Relaxed structures from a DFT study of SiCl2(CH3)2 adsorbed on Ni(111)

They can include metastable forms and reference structures, such as a clean host or a free molecule. Learned potentials proposed many of the starting structures, and made any amorphous part.

A slab (C2Cl2H6Ni64Si, net moment 39.6 μB), relaxed in rev-vdW-DF2 with the first 32 atoms held:
75
Lattice="9.8909 0 0 -4.9455 8.5658 0 0 0 25" pbc="T T F"
Ni 0 0 6
Ni 2.473 0 6
Ni 4.946 0 6
Ni 7.418 0 6
Ni -1.236 2.141 6
Ni 1.236 2.141 6
Ni 3.709 2.141 6
Ni 6.182 2.141 6
Ni -2.473 4.283 6
Ni 0 4.283 6
Ni 2.473 4.283 6
Ni 4.946 4.283 6
Ni -3.709 6.424 6
Ni -1.236 6.424 6
Ni 1.236 6.424 6
Ni 3.709 6.424 6
Ni 0 1.428 8.019
Ni 2.473 1.428 8.019
Ni 4.946 1.428 8.019
Ni 7.418 1.428 8.019
Ni -1.236 3.569 8.019
Ni 1.236 3.569 8.019
Ni 3.709 3.569 8.019
Ni 6.182 3.569 8.019
Ni -2.473 5.71 8.019
Ni 0 5.71 8.019
Ni 2.473 5.71 8.019
Ni 4.946 5.71 8.019
Ni -3.709 7.852 8.019
Ni -1.236 7.852 8.019
Ni 1.236 7.852 8.019
Ni 3.709 7.852 8.019
Ni 1.239 0.712 10.029
Ni 3.712 0.712 10.032
Ni 6.185 0.711 10.03
Ni 8.66 0.713 10.031
Ni 2.476 2.853 10.029
Ni 4.949 2.853 10.03
Ni 7.424 2.85 10.032
Ni -1.225 4.991 10.044
Ni 1.234 4.99 10.043
Ni 3.712 4.995 10.027
Ni 6.186 4.995 10.026
Ni -2.469 7.135 10.03
Ni 0.004 7.136 10.029
Ni 2.478 7.134 10.027
Ni 4.949 7.135 10.029
Ni 0.002 2.859 10.053
Ni 4.947 0 12.03
Ni 1.25 2.129 12.023
Ni 3.715 2.138 12.031
Ni 6.179 2.137 12.025
Ni 8.649 2.128 12.043
Ni 2.49 4.278 12.019
Ni 4.949 4.281 12.027
Ni 7.41 4.281 12.014
Ni -3.707 6.422 12.027
Ni -1.238 6.433 12.022
Ni 1.244 6.434 12.017
Ni 3.714 6.421 12.029
Ni -4.938 8.558 12.024
Ni -2.469 8.562 12.031
Ni 2.473 8.558 12.021
Ni 0.003 4.284 12.105
H 6.755 4.38 14.549
Cl 0.258 4.476 14.722
Cl 8.528 1.566 15.11
C 7.05 4.378 15.613
Si -1.228 3.5 15.846
H -2.764 5.423 15.948
H 6.257 3.872 16.185
H 0.362 2.901 17.639
C -0.602 3.426 17.594
H -0.468 4.441 17.995
H -1.322 2.889 18.229

A slab (C2Cl2H6Ni64Si, net moment 39.6 μB), relaxed in rev-vdW-DF2 with the first 32 atoms held:
75
Lattice="9.8909 0 0 -4.9455 8.5658 0 0 0 25" pbc="T T F"
Ni 0 0 6
Ni 2.473 0 6
Ni 4.946 0 6
Ni 7.418 0 6
Ni -1.236 2.141 6
Ni 1.236 2.141 6
Ni 3.709 2.141 6
Ni 6.182 2.141 6
Ni -2.473 4.283 6
Ni 0 4.283 6
Ni 2.473 4.283 6
Ni 4.946 4.283 6
Ni -3.709 6.424 6
Ni -1.236 6.424 6
Ni 1.236 6.424 6
Ni 3.709 6.424 6
Ni 0 1.428 8.019
Ni 2.473 1.428 8.019
Ni 4.946 1.428 8.019
Ni 7.418 1.428 8.019
Ni -1.236 3.569 8.019
Ni 1.236 3.569 8.019
Ni 3.709 3.569 8.019
Ni 6.182 3.569 8.019
Ni -2.473 5.71 8.019
Ni 0 5.71 8.019
Ni 2.473 5.71 8.019
Ni 4.946 5.71 8.019
Ni -3.709 7.852 8.019
Ni -1.236 7.852 8.019
Ni 1.236 7.852 8.019
Ni 3.709 7.852 8.019
Ni 1.24 0.711 10.028
Ni 3.714 0.709 10.027
Ni 6.186 0.711 10.029
Ni 8.658 0.709 10.028
Ni 0.004 2.853 10.031
Ni 2.477 2.853 10.031
Ni 4.951 2.853 10.026
Ni 7.421 2.854 10.026
Ni -1.232 4.995 10.027
Ni 1.24 4.996 10.031
Ni 3.713 4.995 10.027
Ni 6.186 5.006 10.05
Ni 0.002 7.137 10.03
Ni 2.478 7.137 10.03
Ni -2.478 7.131 10.05
Ni 4.958 7.131 10.051
Ni -0.004 0.014 12.017
Ni 2.483 0.014 12.016
Ni 4.951 -0.001 12.029
Ni 7.42 -0.001 12.03
Ni -1.234 2.139 12.026
Ni 1.24 2.144 12.03
Ni 3.714 2.139 12.027
Ni 6.185 2.137 12.025
Ni -2.46 4.268 12.016
Ni 0.007 4.279 12.028
Ni 2.473 4.279 12.028
Ni 4.941 4.269 12.015
Ni -1.217 6.419 12.021
Ni 1.24 6.422 12.031
Ni 3.697 6.419 12.021
Ni -3.706 6.418 12.137
H 4.598 3.698 14.547
H -2.083 3.712 14.552
Cl -3.7 6.745 14.594
C -2.117 4.107 15.583
C 4.624 4.095 15.578
H 3.745 4.739 15.724
H -1.243 4.756 15.735
Si 6.195 5.032 15.864
H 4.564 3.245 16.275
H 7.837 3.255 16.279
Cl 6.19 5.839 17.768

A slab (C2Cl2H6Ni64Si, net moment 39.6 μB), relaxed in rev-vdW-DF2 with the first 32 atoms held:
75
Lattice="9.8909 0 0 -4.9455 8.5658 0 0 0 25" pbc="T T F"
Ni 0 0 6
Ni 2.473 0 6
Ni 4.946 0 6
Ni 7.418 0 6
Ni -1.236 2.141 6
Ni 1.236 2.141 6
Ni 3.709 2.141 6
Ni 6.182 2.141 6
Ni -2.473 4.283 6
Ni 0 4.283 6
Ni 2.473 4.283 6
Ni 4.946 4.283 6
Ni -3.709 6.424 6
Ni -1.236 6.424 6
Ni 1.236 6.424 6
Ni 3.709 6.424 6
Ni 0 1.428 8.019
Ni 2.473 1.428 8.019
Ni 4.946 1.428 8.019
Ni 7.418 1.428 8.019
Ni -1.236 3.569 8.019
Ni 1.236 3.569 8.019
Ni 3.709 3.569 8.019
Ni 6.182 3.569 8.019
Ni -2.473 5.71 8.019
Ni 0 5.71 8.019
Ni 2.473 5.71 8.019
Ni 4.946 5.71 8.019
Ni -3.709 7.852 8.019
Ni -1.236 7.852 8.019
Ni 1.236 7.852 8.019
Ni 3.709 7.852 8.019
Ni 1.241 0.71 10.027
Ni 3.713 0.712 10.029
Ni 6.185 0.71 10.026
Ni 8.658 0.712 10.026
Ni 0.005 2.853 10.03
Ni 2.479 2.854 10.028
Ni 4.947 2.854 10.028
Ni 7.421 2.854 10.03
Ni -1.233 4.995 10.032
Ni 1.24 4.995 10.028
Ni 3.713 5.004 10.049
Ni 6.185 4.995 10.029
Ni -2.471 7.137 10.029
Ni 0.005 7.136 10.029
Ni 2.486 7.13 10.051
Ni 4.94 7.13 10.051
Ni 0.007 0.013 12.015
Ni 2.478 -0.001 12.027
Ni 4.947 -0.001 12.026
Ni 7.416 0.013 12.014
Ni -1.233 2.144 12.027
Ni 1.24 2.14 12.027
Ni 3.712 2.137 12.029
Ni 6.185 2.14 12.026
Ni -2.466 4.279 12.031
Ni 0 4.279 12.03
Ni 2.465 4.268 12.017
Ni 4.96 4.267 12.017
Ni -3.69 6.421 12.022
Ni -1.233 6.423 12.031
Ni 1.224 6.421 12.02
Ni 3.711 6.427 12.138
H 6.897 0.478 14.554
H 0.203 0.674 14.553
Cl 3.736 6.099 14.59
C 6.95 0.076 15.582
C 0.201 0.268 15.581
H 1.169 7.941 15.722
H -3.829 8.242 15.721
Si 3.633 7.808 15.863
H 6.833 0.914 16.286
H 0.215 1.115 16.285
Cl 3.683 6.996 17.764

A slab (C2Cl2H6Ni64Si, net moment 39.6 μB), relaxed in rev-vdW-DF2 with the first 32 atoms held:
75
Lattice="9.8909 0 0 -4.9455 8.5658 0 0 0 25" pbc="T T F"
Ni 0 0 6
Ni 2.473 0 6
Ni 4.946 0 6
Ni 7.418 0 6
Ni -1.236 2.141 6
Ni 1.236 2.141 6
Ni 3.709 2.141 6
Ni 6.182 2.141 6
Ni -2.473 4.283 6
Ni 0 4.283 6
Ni 2.473 4.283 6
Ni 4.946 4.283 6
Ni -3.709 6.424 6
Ni -1.236 6.424 6
Ni 1.236 6.424 6
Ni 3.709 6.424 6
Ni 0 1.428 8.019
Ni 2.473 1.428 8.019
Ni 4.946 1.428 8.019
Ni 7.418 1.428 8.019
Ni -1.236 3.569 8.019
Ni 1.236 3.569 8.019
Ni 3.709 3.569 8.019
Ni 6.182 3.569 8.019
Ni -2.473 5.71 8.019
Ni 0 5.71 8.019
Ni 2.473 5.71 8.019
Ni 4.946 5.71 8.019
Ni -3.709 7.852 8.019
Ni -1.236 7.852 8.019
Ni 1.236 7.852 8.019
Ni 3.709 7.852 8.019
Ni 1.24 0.712 10.028
Ni 3.713 0.721 10.049
Ni 6.185 0.712 10.029
Ni 8.658 0.712 10.032
Ni 0.005 2.854 10.029
Ni 7.42 2.854 10.029
Ni -1.232 4.995 10.029
Ni 1.239 4.993 10.026
Ni 3.713 4.995 10.026
Ni 6.186 4.993 10.026
Ni -2.467 7.136 10.028
Ni 0.002 7.137 10.028
Ni 2.476 7.136 10.03
Ni 4.95 7.136 10.03
Ni 2.486 2.847 10.051
Ni 4.94 2.847 10.051
Ni -1.233 2.14 12.031
Ni 1.224 2.139 12.021
Ni 6.201 2.138 12.021
Ni -2.468 4.282 12.026
Ni 0.001 4.282 12.027
Ni 2.471 4.297 12.015
Ni 4.953 4.296 12.014
Ni -3.706 6.423 12.027
Ni -1.233 6.42 12.029
Ni 1.24 6.423 12.026
Ni 3.712 6.427 12.027
Ni -2.48 8.551 12.016
Ni 0.015 8.55 12.017
Ni 2.48 8.562 12.031
Ni 4.945 8.562 12.03
Ni 3.712 2.144 12.138
Cl 3.712 1.815 14.589
H 2.103 4.861 14.55
H 5.304 4.872 14.55
C 2.132 4.457 15.579
C 5.28 4.464 15.577
H 1.256 3.807 15.72
H 6.159 3.818 15.713
Si 3.708 3.529 15.86
H 2.065 5.302 16.282
H 5.345 5.307 16.283
Cl 3.711 2.718 17.762

A slab (C2Cl2H6Ni64Si, net moment 39.6 μB), relaxed in rev-vdW-DF2 with the first 32 atoms held:
75
Lattice="9.8909 0 0 -4.9455 8.5658 0 0 0 25" pbc="T T F"
Ni 0 0 6
Ni 2.473 0 6
Ni 4.946 0 6
Ni 7.418 0 6
Ni -1.236 2.141 6
Ni 1.236 2.141 6
Ni 3.709 2.141 6
Ni 6.182 2.141 6
Ni -2.473 4.283 6
Ni 0 4.283 6
Ni 2.473 4.283 6
Ni 4.946 4.283 6
Ni -3.709 6.424 6
Ni -1.236 6.424 6
Ni 1.236 6.424 6
Ni 3.709 6.424 6
Ni 0 1.428 8.019
Ni 2.473 1.428 8.019
Ni 4.946 1.428 8.019
Ni 7.418 1.428 8.019
Ni -1.236 3.569 8.019
Ni 1.236 3.569 8.019
Ni 3.709 3.569 8.019
Ni 6.182 3.569 8.019
Ni -2.473 5.71 8.019
Ni 0 5.71 8.019
Ni 2.473 5.71 8.019
Ni 4.946 5.71 8.019
Ni -3.709 7.852 8.019
Ni -1.236 7.852 8.019
Ni 1.236 7.852 8.019
Ni 3.709 7.852 8.019
Ni 1.24 0.712 10.029
Ni 3.713 0.712 10.032
Ni 6.186 0.711 10.028
Ni 8.659 0.721 10.049
Ni 2.475 2.854 10.029
Ni 4.951 2.853 10.029
Ni -1.232 4.995 10.025
Ni 1.241 4.993 10.027
Ni 3.713 4.994 10.029
Ni 6.185 4.993 10.026
Ni -2.47 7.136 10.03
Ni 0.005 7.136 10.03
Ni 2.479 7.136 10.028
Ni 4.947 7.136 10.027
Ni -0.005 2.847 10.051
Ni 7.431 2.847 10.051
Ni 1.255 2.138 12.022
Ni 3.713 2.14 12.03
Ni 6.17 2.138 12.02
Ni -2.475 4.295 12.014
Ni 0.007 4.295 12.015
Ni 2.477 4.282 12.028
Ni 4.947 4.282 12.026
Ni -3.706 6.422 12.026
Ni -1.233 6.426 12.027
Ni 1.24 6.422 12.027
Ni 3.712 6.42 12.029
Ni -4.93 8.549 12.016
Ni -2.466 8.562 12.031
Ni 0 8.562 12.03
Ni 2.465 8.551 12.018
Ni -1.234 2.143 12.138
Cl 8.712 1.809 14.592
H 6.679 4.586 14.561
H -0.047 5.059 14.563
C 6.764 4.187 15.587
C -0.013 4.654 15.591
H 5.994 3.414 15.722
H 0.95 4.145 15.733
Si -1.432 3.498 15.869
H 6.572 5.008 16.295
H -0.077 5.499 16.295
Cl -1.313 2.689 17.768
